Relaxed structures from a DFT study of interstitial N at the basal ⟨a⟩ edge dislocation in Ru (P63/mmc)

They can include metastable forms and reference structures, such as a clean host or a free molecule. Learned potentials proposed many of the starting structures, and made any amorphous part.

The defect in the dipole's cell (NRu744), relaxed in PBEsol with the first 494 atoms held:
745
Lattice="41.8698 0 0 0.0729 25.5336 2.3305 0 0 9.3219" pbc="T T T"
Ru 9.901 5.577 0.554
Ru 4.471 1.298 0.74
Ru 15.733 1.311 0.733
Ru 7.262 1.406 0.698
Ru 10.095 1.443 0.69
Ru 12.938 1.419 0.696
Ru 4.173 5.471 0.749
Ru 16.022 5.474 0.738
Ru 7.103 5.578 0.681
Ru 13.245 5.621 0.669
Ru 21.319 1.009 0.784
Ru 40.768 1.008 0.784
Ru 1.676 1.15 0.764
Ru 18.534 1.159 0.763
Ru 29.698 4.915 0.788
Ru 32.416 4.92 0.789
Ru 26.981 4.971 0.786
Ru 35.134 4.976 0.785
Ru 24.264 5.072 0.781
Ru 37.849 5.077 0.781
Ru 21.541 5.201 0.775
Ru 40.57 5.202 0.775
Ru 1.43 5.335 0.768
Ru 18.815 5.339 0.767
Ru 8.628 3.496 1.405
Ru 11.547 3.532 1.365
Ru 0.19 3.17 1.537
Ru 20.036 3.173 1.536
Ru 2.963 3.311 1.514
Ru 17.249 3.324 1.504
Ru 5.788 3.47 1.456
Ru 14.428 3.473 1.461
Ru 31.063 7.032 1.546
Ru 25.691 7.139 1.548
Ru 28.376 7.061 1.546
Ru 33.751 7.065 1.547
Ru 36.436 7.144 1.549
Ru 23.187 11.537 1.545
Ru 38.963 11.541 1.546
Ru 25.554 2.906 1.566
Ru 36.548 2.911 1.566
Ru 22.799 3.031 1.552
Ru 39.3 3.033 1.553
Ru 23.013 7.254 1.551
Ru 39.115 7.257 1.551
Ru 20.35 7.39 1.56
Ru 41.782 7.389 1.557
Ru 2.553 7.53 1.575
Ru 17.712 7.539 1.58
Ru 5.15 7.698 1.622
Ru 15.136 7.723 1.636
Ru 20.576 11.691 1.563
Ru 41.578 11.687 1.561
Ru 2.316 11.837 1.58
Ru 17.971 11.848 1.583
Ru 4.92 11.984 1.602
Ru 15.368 11.998 1.605
Ru 7.533 12.089 1.621
Ru 10.146 12.115 1.636
Ru 12.755 12.094 1.623
Ru 20.738 16.004 1.55
Ru 41.43 16 1.55
Ru 2.19 16.139 1.56
Ru 18.112 16.15 1.561
Ru 4.835 16.262 1.568
Ru 7.493 16.35 1.574
Ru 15.468 16.273 1.569
Ru 10.153 16.38 1.577
Ru 12.812 16.356 1.575
Ru 7.663 7.888 1.708
Ru 12.62 7.874 1.74
Ru 10.159 7.818 1.769
Ru 11.422 5.6 2.842
Ru 8.68 5.588 2.918
Ru 8.665 1.425 3.028
Ru 11.523 1.447 3.008
Ru 14.332 1.374 3.049
Ru 5.598 5.536 3.048
Ru 22.711 0.936 3.125
Ru 39.378 0.937 3.123
Ru 0.287 1.079 3.105
Ru 19.927 1.083 3.104
Ru 3.072 1.224 3.084
Ru 17.135 1.235 3.081
Ru 5.876 1.366 3.051
Ru 28.34 4.937 3.118
Ru 31.057 4.91 3.119
Ru 33.775 4.941 3.117
Ru 25.622 5.018 3.114
Ru 36.492 5.023 3.114
Ru 22.904 5.135 3.109
Ru 39.209 5.138 3.109
Ru 0.062 5.268 3.103
Ru 20.179 5.269 3.102
Ru 2.804 5.402 3.094
Ru 17.424 5.408 3.087
Ru 14.637 5.551 3.055
Ru 25.753 9.265 3.088
Ru 36.386 9.271 3.089
Ru 23.11 9.389 3.096
Ru 39.031 9.393 3.096
Ru 20.483 9.535 3.108
Ru 41.662 9.532 3.106
Ru 2.405 9.682 3.123
Ru 17.877 9.694 3.126
Ru 20.646 13.848 3.094
Ru 41.514 13.845 3.095
Ru 2.259 13.991 3.11
Ru 18.035 14.002 3.112
Ru 4.883 14.128 3.126
Ru 15.413 14.139 3.127
Ru 7.516 14.218 3.138
Ru 12.781 14.225 3.141
Ru 10.149 14.255 3.145
Ru 2.106 18.274 3.105
Ru 18.208 18.285 3.106
Ru 4.784 18.389 3.108
Ru 15.529 18.399 3.109
Ru 7.47 18.469 3.11
Ru 10.157 18.503 3.111
Ru 12.845 18.476 3.11
Ru 1.918 22.499 3.104
Ru 18.419 22.509 3.104
Ru 4.67 22.621 3.091
Ru 15.664 22.633 3.09
Ru 7.418 22.709 3.08
Ru 10.166 22.745 3.076
Ru 12.916 22.717 3.08
Ru 4.992 9.849 3.151
Ru 15.295 9.866 3.158
Ru 7.577 9.971 3.202
Ru 10.145 9.992 3.228
Ru 12.716 9.982 3.209
Ru 10.095 3.496 3.707
Ru 12.965 3.523 3.729
Ru 4.374 3.387 3.818
Ru 15.847 3.402 3.819
Ru 7.219 3.535 3.766
Ru 6.004 24.78 3.836
Ru 14.339 24.794 3.835
Ru 8.776 24.852 3.818
Ru 11.563 24.857 3.816
Ru 24.178 2.965 3.89
Ru 37.924 2.969 3.89
Ru 21.42 3.101 3.875
Ru 40.679 3.101 3.876
Ru 1.574 3.241 3.858
Ru 18.645 3.248 3.851
Ru 29.719 7.038 3.877
Ru 32.407 7.041 3.877
Ru 27.032 7.095 3.877
Ru 35.094 7.098 3.878
Ru 24.351 7.192 3.88
Ru 37.776 7.198 3.88
Ru 21.679 7.32 3.885
Ru 40.451 7.322 3.884
Ru 1.236 7.458 3.894
Ru 19.028 7.463 3.896
Ru 3.858 7.61 3.922
Ru 16.419 7.627 3.931
Ru 21.881 11.614 3.884
Ru 40.271 11.614 3.884
Ru 1.012 11.762 3.901
Ru 19.273 11.769 3.903
Ru 3.618 11.914 3.922
Ru 16.671 11.926 3.925
Ru 6.225 12.043 3.942
Ru 14.065 12.057 3.946
Ru 0.873 16.07 3.886
Ru 19.427 16.079 3.886
Ru 3.511 16.205 3.895
Ru 16.792 16.215 3.895
Ru 6.163 16.311 3.901
Ru 14.141 16.321 3.902
Ru 8.823 16.374 3.906
Ru 11.482 16.376 3.906
Ru 0.649 20.329 3.881
Ru 19.677 20.339 3.882
Ru 3.369 20.455 3.876
Ru 16.955 20.466 3.876
Ru 6.086 20.557 3.871
Ru 8.803 20.618 3.868
Ru 11.521 20.618 3.868
Ru 14.239 20.567 3.871
Ru 0.451 24.524 3.873
Ru 19.899 24.53 3.872
Ru 3.228 24.663 3.855
Ru 17.116 24.674 3.852
Ru 6.408 7.809 3.983
Ru 13.884 7.835 4.021
Ru 8.841 12.116 3.961
Ru 11.449 12.112 3.962
Ru 8.9 7.882 4.086
Ru 11.399 7.853 4.086
Ru 10.269 5.571 5.209
Ru 13.051 5.58 5.301
Ru 21.319 1.009 5.445
Ru 40.768 1.008 5.445
Ru 1.677 1.151 5.426
Ru 18.533 1.158 5.423
Ru 4.471 1.296 5.399
Ru 15.732 1.314 5.398
Ru 7.263 1.408 5.362
Ru 10.099 1.441 5.35
Ru 12.938 1.415 5.354
Ru 29.699 4.918 5.45
Ru 32.417 4.917 5.449
Ru 26.981 4.971 5.446
Ru 35.133 4.976 5.447
Ru 24.264 5.072 5.442
Ru 37.85 5.078 5.442
Ru 21.542 5.2 5.436
Ru 40.57 5.203 5.437
Ru 1.424 5.335 5.429
Ru 18.805 5.34 5.428
Ru 4.2 5.466 5.408
Ru 16.055 5.485 5.403
Ru 6.974 5.611 5.356
Ru 27.08 9.217 5.416
Ru 24.429 9.324 5.422
Ru 37.711 9.328 5.423
Ru 21.794 9.461 5.431
Ru 40.349 9.462 5.431
Ru 1.101 9.605 5.444
Ru 19.177 9.613 5.447
Ru 0.951 13.918 5.433
Ru 19.341 13.926 5.434
Ru 3.57 14.062 5.449
Ru 0.77 18.21 5.434
Ru 19.542 18.219 5.433
Ru 3.444 18.335 5.437
Ru 16.87 18.346 5.438
Ru 6.126 18.435 5.439
Ru 14.188 18.442 5.44
Ru 8.813 18.493 5.441
Ru 11.502 18.498 5.441
Ru 0.54 22.431 5.442
Ru 19.799 22.439 5.442
Ru 3.295 22.563 5.428
Ru 17.041 22.574 5.428
Ru 6.044 22.671 5.416
Ru 8.793 22.734 5.408
Ru 11.54 22.739 5.406
Ru 14.29 22.681 5.415
Ru 3.703 9.761 5.466
Ru 16.585 9.782 5.469
Ru 6.28 9.925 5.505
Ru 14.003 9.938 5.516
Ru 16.725 14.076 5.45
Ru 6.198 14.183 5.463
Ru 8.833 14.246 5.474
Ru 14.098 14.19 5.466
Ru 11.465 14.251 5.474
Ru 8.864 9.995 5.552
Ru 11.425 9.997 5.553
Ru 8.654 3.524 6.037
Ru 5.778 3.46 6.131
Ru 11.563 3.492 6.06
Ru 14.411 3.491 6.104
Ru 10.173 24.868 6.145
Ru 25.555 2.905 6.227
Ru 36.549 2.911 6.227
Ru 22.8 3.03 6.213
Ru 39.301 3.033 6.214
Ru 0.189 3.17 6.199
Ru 20.034 3.174 6.195
Ru 2.968 3.313 6.171
Ru 17.253 3.323 6.17
Ru 31.063 7.032 6.207
Ru 25.691 7.139 6.209
Ru 28.375 7.061 6.207
Ru 33.75 7.065 6.208
Ru 36.436 7.144 6.209
Ru 23.013 7.254 6.212
Ru 39.115 7.258 6.212
Ru 20.35 7.39 6.219
Ru 41.782 7.389 6.219
Ru 2.556 7.528 6.234
Ru 17.717 7.541 6.242
Ru 23.187 11.538 6.206
Ru 38.963 11.541 6.207
Ru 20.576 11.691 6.224
Ru 41.578 11.687 6.222
Ru 2.316 11.837 6.241
Ru 17.971 11.849 6.244
Ru 20.739 16.005 6.21
Ru 41.43 15.999 6.211
Ru 2.19 16.139 6.221
Ru 18.112 16.15 6.222
Ru 4.835 16.262 6.229
Ru 7.493 16.349 6.235
Ru 15.468 16.273 6.23
Ru 10.152 16.38 6.238
Ru 12.812 16.356 6.235
Ru 2.01 20.394 6.209
Ru 18.316 20.404 6.209
Ru 4.727 20.509 6.204
Ru 15.597 20.52 6.204
Ru 7.445 20.594 6.2
Ru 10.162 20.626 6.198
Ru 12.879 20.6 6.2
Ru 21.291 24.456 6.213
Ru 40.931 24.453 6.213
Ru 1.84 24.595 6.194
Ru 18.507 24.604 6.193
Ru 4.617 24.726 6.174
Ru 15.727 24.736 6.174
Ru 7.388 24.823 6.159
Ru 12.949 24.831 6.153
Ru 5.148 7.696 6.282
Ru 15.139 7.734 6.302
Ru 4.92 11.984 6.263
Ru 15.369 11.998 6.266
Ru 7.533 12.088 6.28
Ru 10.145 12.115 6.297
Ru 12.755 12.094 6.286
Ru 10.139 7.82 6.431
Ru 7.669 7.877 6.381
Ru 12.633 7.89 6.387
Ru 8.727 5.606 7.514
Ru 11.46 5.591 7.553
Ru 3.073 1.223 7.745
Ru 17.135 1.237 7.741
Ru 5.872 1.363 7.715
Ru 8.673 1.441 7.674
Ru 11.529 1.432 7.689
Ru 14.325 1.382 7.705
Ru 5.578 5.539 7.727
Ru 14.614 5.551 7.693
Ru 25.753 9.266 7.749
Ru 7.418 22.709 7.742
Ru 10.167 22.744 7.737
Ru 12.915 22.716 7.74
Ru 22.712 0.935 7.785
Ru 39.378 0.937 7.785
Ru 0.286 1.079 7.766
Ru 19.926 1.083 7.765
Ru 28.34 4.937 7.779
Ru 31.057 4.91 7.78
Ru 33.775 4.941 7.779
Ru 25.622 5.018 7.775
Ru 36.492 5.023 7.775
Ru 22.904 5.135 7.77
Ru 39.209 5.138 7.77
Ru 0.06 5.268 7.764
Ru 20.178 5.269 7.763
Ru 2.807 5.401 7.752
Ru 17.427 5.41 7.752
Ru 36.386 9.271 7.75
Ru 23.109 9.389 7.757
Ru 39.031 9.393 7.757
Ru 20.483 9.535 7.768
Ru 41.662 9.532 7.768
Ru 2.405 9.682 7.783
Ru 17.878 9.694 7.788
Ru 4.992 9.846 7.812
Ru 15.296 9.871 7.82
Ru 20.646 13.849 7.755
Ru 41.515 13.844 7.756
Ru 2.259 13.991 7.771
Ru 18.035 14.002 7.772
Ru 4.883 14.127 7.786
Ru 15.413 14.14 7.789
Ru 7.516 14.219 7.8
Ru 12.781 14.225 7.801
Ru 10.149 14.255 7.806
Ru 2.105 18.275 7.767
Ru 18.207 18.285 7.767
Ru 4.785 18.389 7.769
Ru 15.53 18.399 7.77
Ru 7.469 18.47 7.771
Ru 10.158 18.503 7.772
Ru 12.845 18.476 7.771
Ru 1.919 22.499 7.765
Ru 18.419 22.508 7.765
Ru 4.671 22.622 7.751
Ru 15.664 22.633 7.752
Ru 7.572 9.978 7.861
Ru 10.147 9.992 7.889
Ru 12.711 9.979 7.872
Ru 7.233 3.523 8.403
Ru 10.09 3.501 8.373
Ru 12.978 3.547 8.415
Ru 21.419 3.101 8.536
Ru 40.678 3.101 8.538
Ru 1.576 3.241 8.517
Ru 18.647 3.249 8.515
Ru 4.365 3.387 8.488
Ru 15.836 3.402 8.469
Ru 29.719 7.039 8.538
Ru 32.407 7.04 8.538
Ru 27.032 7.094 8.539
Ru 35.094 7.1 8.539
Ru 24.351 7.193 8.541
Ru 37.776 7.197 8.541
Ru 21.679 7.32 8.545
Ru 40.451 7.322 8.545
Ru 21.881 11.613 8.545
Ru 40.271 11.614 8.545
Ru 0.873 16.071 8.547
Ru 19.428 16.078 8.547
Ru 0.649 20.33 8.542
Ru 19.678 20.338 8.543
Ru 3.37 20.455 8.537
Ru 16.956 20.466 8.537
Ru 6.086 20.557 8.532
Ru 8.803 20.615 8.529
Ru 11.521 20.622 8.529
Ru 14.238 20.566 8.532
Ru 0.45 24.524 8.534
Ru 19.899 24.531 8.533
Ru 3.229 24.663 8.515
Ru 17.116 24.675 8.513
Ru 6.003 24.781 8.498
Ru 8.778 24.85 8.479
Ru 14.338 24.793 8.495
Ru 11.565 24.858 8.479
Ru 24.178 2.964 8.551
Ru 37.923 2.969 8.551
Ru 1.237 7.458 8.554
Ru 19.03 7.463 8.559
Ru 3.858 7.607 8.583
Ru 16.42 7.631 8.595
Ru 1.012 11.762 8.562
Ru 19.273 11.769 8.564
Ru 3.618 11.912 8.583
Ru 16.671 11.928 8.587
Ru 6.224 12.047 8.604
Ru 8.841 12.112 8.62
Ru 11.449 12.118 8.625
Ru 14.064 12.053 8.607
Ru 3.511 16.204 8.556
Ru 16.792 16.216 8.557
Ru 6.163 16.312 8.562
Ru 14.141 16.32 8.564
Ru 8.823 16.373 8.567
Ru 11.483 16.377 8.567
Ru 6.411 7.811 8.66
Ru 13.888 7.837 8.66
Ru 8.905 7.877 8.739
Ru 11.405 7.865 8.753
Ru 27.08 9.218 10.076
Ru 24.429 9.323 10.083
Ru 37.71 9.328 10.084
Ru 21.794 9.461 10.093
Ru 40.349 9.461 10.092
Ru 1.102 9.605 10.105
Ru 19.177 9.613 10.107
Ru 3.701 9.763 10.126
Ru 16.581 9.779 10.133
Ru 0.951 13.918 10.094
Ru 19.341 13.926 10.095
Ru 3.57 14.063 10.11
Ru 16.725 14.075 10.112
Ru 6.198 14.181 10.124
Ru 8.833 14.248 10.134
Ru 11.465 14.249 10.136
Ru 14.098 14.192 10.126
Ru 0.77 18.21 10.094
Ru 19.542 18.219 10.095
Ru 3.444 18.335 10.098
Ru 16.87 18.346 10.099
Ru 6.126 18.434 10.101
Ru 14.188 18.444 10.101
Ru 8.813 18.495 10.102
Ru 11.502 18.497 10.102
Ru 0.54 22.431 10.102
Ru 19.8 22.439 10.104
Ru 3.295 22.563 10.089
Ru 17.041 22.575 10.089
Ru 6.044 22.671 10.077
Ru 8.793 22.735 10.068
Ru 11.541 22.739 10.069
Ru 14.289 22.68 10.076
Ru 6.283 9.923 10.167
Ru 14.004 9.938 10.177
Ru 8.863 10.001 10.21
Ru 11.424 9.991 10.218
Ru 4.617 24.724 10.837
Ru 15.725 24.739 10.833
Ru 7.392 24.823 10.816
Ru 12.953 24.833 10.817
Ru 10.167 24.869 10.807
Ru 2.01 20.394 10.87
Ru 18.316 20.404 10.87
Ru 4.728 20.509 10.865
Ru 15.597 20.52 10.865
Ru 7.445 20.593 10.861
Ru 10.162 20.626 10.859
Ru 12.88 20.6 10.861
Ru 21.292 24.456 10.874
Ru 40.932 24.453 10.874
Ru 1.84 24.595 10.855
Ru 18.506 24.604 10.854
Ru 29.651 0.676 0.833
Ru 32.443 0.679 0.833
Ru 26.879 0.752 0.822
Ru 35.213 0.754 0.82
Ru 24.099 0.868 0.802
Ru 37.991 0.871 0.801
Ru 31.077 15.497 1.439
Ru 28.438 11.304 1.519
Ru 31.073 11.266 1.514
Ru 33.709 11.307 1.52
Ru 25.808 11.398 1.53
Ru 36.34 11.404 1.532
Ru 28.508 15.547 1.459
Ru 33.654 15.549 1.465
Ru 25.927 15.672 1.504
Ru 36.233 15.684 1.509
Ru 23.344 15.845 1.534
Ru 38.82 15.849 1.536
Ru 28.305 2.823 1.576
Ru 31.052 2.789 1.578
Ru 33.799 2.825 1.574
Ru 31.089 17.636 2.944
Ru 28.464 13.429 3.039
Ru 31.078 13.396 3.029
Ru 33.692 13.433 3.042
Ru 28.577 17.631 2.963
Ru 33.577 17.639 2.975
Ru 26.08 17.809 3.023
Ru 36.087 17.831 3.034
Ru 25.488 0.806 3.141
Ru 36.602 0.808 3.141
Ru 28.408 9.178 3.084
Ru 31.068 9.152 3.082
Ru 33.729 9.182 3.084
Ru 25.852 13.538 3.055
Ru 36.304 13.544 3.057
Ru 23.251 13.692 3.076
Ru 38.907 13.695 3.078
Ru 23.5 18 3.079
Ru 38.674 18.004 3.084
Ru 20.869 18.148 3.1
Ru 41.311 18.142 3.1
Ru 23.956 22.219 3.144
Ru 38.259 22.221 3.141
Ru 21.18 22.366 3.122
Ru 41.032 22.363 3.119
Ru 28.268 0.707 3.16
Ru 31.047 0.666 3.166
Ru 33.827 0.706 3.154
Ru 29.633 22.028 3.25
Ru 26.783 22.066 3.208
Ru 35.451 22.084 3.188
Ru 32.577 21.984 3.262
Ru 29.756 11.28 3.848
Ru 32.39 11.282 3.848
Ru 29.797 15.53 3.77
Ru 32.362 15.527 3.773
Ru 27.215 15.592 3.814
Ru 34.947 15.598 3.82
Ru 29.68 2.798 3.909
Ru 32.425 2.799 3.908
Ru 26.929 2.859 3.9
Ru 35.173 2.863 3.899
Ru 27.122 11.345 3.855
Ru 35.025 11.347 3.857
Ru 24.495 11.464 3.869
Ru 37.653 11.47 3.87
Ru 24.637 15.76 3.853
Ru 37.524 15.77 3.855
Ru 22.044 15.926 3.874
Ru 40.122 15.925 3.875
Ru 25.151 20.056 3.909
Ru 37.038 20.066 3.903
Ru 22.407 20.201 3.891
Ru 39.8 20.198 3.889
Ru 25.476 24.233 3.917
Ru 36.753 24.241 3.915
Ru 22.682 24.382 3.894
Ru 39.543 24.383 3.891
Ru 34.25 19.928 3.968
Ru 28.116 19.959 4.019
Ru 28.277 24.119 3.959
Ru 31.121 24.092 3.951
Ru 33.946 24.114 3.954
Ru 30.915 19.94 4.123
Ru 32.333 17.641 5.239
Ru 29.829 17.66 5.236
Ru 27.342 17.709 5.31
Ru 34.821 17.725 5.331
Ru 29.738 9.158 5.413
Ru 32.399 9.158 5.414
Ru 35.058 9.219 5.417
Ru 29.772 13.418 5.361
Ru 32.382 13.415 5.362
Ru 27.156 13.478 5.378
Ru 35 13.485 5.38
Ru 24.551 13.614 5.396
Ru 37.605 13.618 5.398
Ru 21.949 13.77 5.416
Ru 40.21 13.769 5.417
Ru 24.802 17.918 5.392
Ru 37.37 17.924 5.398
Ru 22.192 18.076 5.425
Ru 39.988 18.075 5.425
Ru 29.659 0.677 5.495
Ru 32.437 0.68 5.493
Ru 26.873 0.752 5.477
Ru 35.218 0.756 5.475
Ru 24.1 0.867 5.464
Ru 37.991 0.871 5.462
Ru 25.357 22.143 5.492
Ru 36.859 22.15 5.489
Ru 22.568 22.292 5.465
Ru 39.647 22.291 5.46
Ru 28.228 22.018 5.581
Ru 31.12 22.039 5.586
Ru 33.999 21.988 5.557
Ru 28.505 15.548 6.119
Ru 31.078 15.529 6.1
Ru 33.652 15.556 6.123
Ru 28.303 2.822 6.234
Ru 31.052 2.786 6.24
Ru 33.8 2.824 6.235
Ru 28.44 11.308 6.179
Ru 31.073 11.271 6.175
Ru 33.707 11.312 6.181
Ru 25.808 11.398 6.192
Ru 36.34 11.403 6.194
Ru 25.926 15.674 6.167
Ru 36.234 15.683 6.172
Ru 23.346 15.847 6.195
Ru 38.819 15.85 6.196
Ru 23.787 20.133 6.229
Ru 38.418 20.132 6.223
Ru 21.035 20.269 6.216
Ru 41.162 20.264 6.215
Ru 24.078 24.308 6.235
Ru 38.149 24.311 6.233
Ru 26.532 19.981 6.262
Ru 35.67 19.989 6.264
Ru 29.694 24.091 6.295
Ru 32.548 24.098 6.287
Ru 26.876 24.172 6.263
Ru 35.346 24.169 6.256
Ru 29.767 19.935 6.447
Ru 32.47 19.927 6.414
Ru 31.081 17.69 7.534
Ru 33.562 17.647 7.609
Ru 28.602 17.652 7.593
Ru 28.408 9.179 7.744
Ru 31.068 9.152 7.742
Ru 33.729 9.183 7.745
Ru 28.465 13.437 7.699
Ru 31.077 13.403 7.687
Ru 33.691 13.441 7.701
Ru 25.853 13.542 7.717
Ru 36.303 13.548 7.719
Ru 23.251 13.691 7.737
Ru 38.906 13.694 7.738
Ru 26.086 17.821 7.698
Ru 36.081 17.836 7.707
Ru 23.507 18.001 7.743
Ru 38.67 18.003 7.746
Ru 28.263 0.71 7.82
Ru 31.051 0.667 7.828
Ru 33.827 0.71 7.819
Ru 25.488 0.805 7.805
Ru 36.604 0.81 7.801
Ru 20.869 18.148 7.759
Ru 41.311 18.142 7.76
Ru 26.771 22.075 7.843
Ru 35.449 22.08 7.841
Ru 23.959 22.218 7.812
Ru 38.26 22.222 7.804
Ru 21.178 22.367 7.781
Ru 41.032 22.362 7.779
Ru 29.62 22.024 7.929
Ru 32.609 22.025 7.909
Ru 29.798 15.534 8.425
Ru 32.361 15.531 8.428
Ru 27.122 11.343 8.516
Ru 29.756 11.282 8.505
Ru 32.39 11.283 8.506
Ru 35.025 11.347 8.517
Ru 24.496 11.465 8.53
Ru 37.653 11.47 8.531
Ru 27.217 15.6 8.473
Ru 34.943 15.607 8.48
Ru 24.64 15.763 8.513
Ru 37.523 15.77 8.516
Ru 22.044 15.927 8.534
Ru 40.122 15.926 8.535
Ru 39.8 20.197 8.55
Ru 29.678 2.796 8.568
Ru 32.425 2.798 8.569
Ru 26.929 2.86 8.562
Ru 35.174 2.862 8.561
Ru 27.958 19.932 8.619
Ru 34.238 19.94 8.599
Ru 25.179 20.066 8.581
Ru 37.04 20.067 8.571
Ru 22.398 20.2 8.551
Ru 28.266 24.145 8.607
Ru 31.121 24.069 8.631
Ru 33.96 24.146 8.604
Ru 25.477 24.236 8.58
Ru 36.752 24.242 8.574
Ru 22.679 24.382 8.553
Ru 39.545 24.383 8.553
Ru 31.127 20.033 8.683
Ru 29.802 17.619 9.888
Ru 32.355 17.607 9.896
Ru 29.77 13.404 10.02
Ru 32.385 13.406 10.022
Ru 27.158 13.481 10.038
Ru 34.999 13.485 10.039
Ru 27.339 17.708 9.995
Ru 34.819 17.727 10.001
Ru 29.738 9.159 10.073
Ru 32.399 9.161 10.073
Ru 35.059 9.22 10.078
Ru 24.551 13.612 10.056
Ru 37.605 13.619 10.059
Ru 21.949 13.77 10.077
Ru 40.21 13.77 10.078
Ru 24.799 17.914 10.052
Ru 37.372 17.924 10.059
Ru 22.189 18.075 10.082
Ru 39.988 18.074 10.085
Ru 22.562 22.294 10.121
Ru 39.65 22.293 10.119
Ru 28.177 22.028 10.2
Ru 34.043 22.024 10.197
Ru 25.366 22.142 10.166
Ru 36.86 22.151 10.152
Ru 31.122 22.035 10.293
N 31.1 19.128 10.444
Ru 26.595 19.997 10.937
Ru 35.637 20.005 10.917
Ru 23.769 20.13 10.888
Ru 38.432 20.132 10.885
Ru 21.037 20.269 10.877
Ru 41.161 20.263 10.876
Ru 29.677 24.099 10.946
Ru 26.876 24.171 10.93
Ru 35.352 24.177 10.921
Ru 24.076 24.306 10.896
Ru 38.15 24.311 10.893
Ru 32.557 24.087 10.957
Ru 32.814 19.948 11.069
Ru 29.409 19.966 11.08
